Relaxed crystal structures

K2CeS3 (Cmmm), relaxed in r2SCAN:
{"group": "Cmmm", "cell": {"a": 5.83, "b": 14.71, "c": 4.191}, "sites": [["K", "4i", 0, 0.1594, 0], ["Ce", "2c", 0.5, 0, 0.5], ["S", "2d", 0, 0, 0.5], ["S", "4i", 0, 0.3803, 0]]}

Fe2SeS3 (P21), relaxed in r2SCAN:
{"group": "P2_1", "cell": {"a": 5.498, "b": 5.5, "c": 5.503, "beta": 90.32}, "sites": [["Fe", "2a", 0.0083, 0, 0.7482], ["Fe", "2a", 0.5, 0.491, 0.7394], ["Se", "2a", 0.3801, 0.3769, 0.1302], ["S", "2a", 0.6181, 0.6152, 0.3714], ["S", "2a", 0.1161, 0.6125, 0.6334], ["S", "2a", 0.8852, 0.382, 0.8609]]}

Fe2SeS3 (Pm), relaxed in r2SCAN:
{"group": "Pm", "cell": {"a": 4.528, "b": 3.432, "c": 5.496, "beta": 89.08}, "sites": [["Fe", "1a", 0, 0, 0.995], ["Fe", "1b", 0.5146, 0.5, 0.5074], ["Se", "1a", 0.2105, 0, 0.377], ["S", "1a", 0.7963, 0, 0.6308], ["S", "1b", 0.3, 0.5, 0.8766], ["S", "1b", 0.7081, 0.5, 0.1242]]}

Fe2SeS3 (R-3), relaxed in r2SCAN:
{"group": "R-3", "cell": {"a": 7.817, "c": 9.462}, "sites": [["Fe", "3a", 0, 0, 0], ["Fe", "9e", 0.5, 0, 0], ["Se", "6c", 0, 0, 0.3761], ["S", "18f", 0.5781, 0.6528, 0.5388]]}

Fe2SeS3 (Pc), relaxed in r2SCAN:
{"group": "Pc", "cell": {"a": 5.499, "b": 5.5, "c": 5.503, "beta": 90.31}, "sites": [["Fe", "2a", 0.993, 0.748, 0], ["Fe", "2a", 0.5051, 0.26, 0.9916], ["Se", "2a", 0.3827, 0.1325, 0.3766], ["S", "2a", 0.6208, 0.3708, 0.6175], ["S", "2a", 0.1136, 0.3671, 0.8831], ["S", "2a", 0.8829, 0.1367, 0.1107]]}
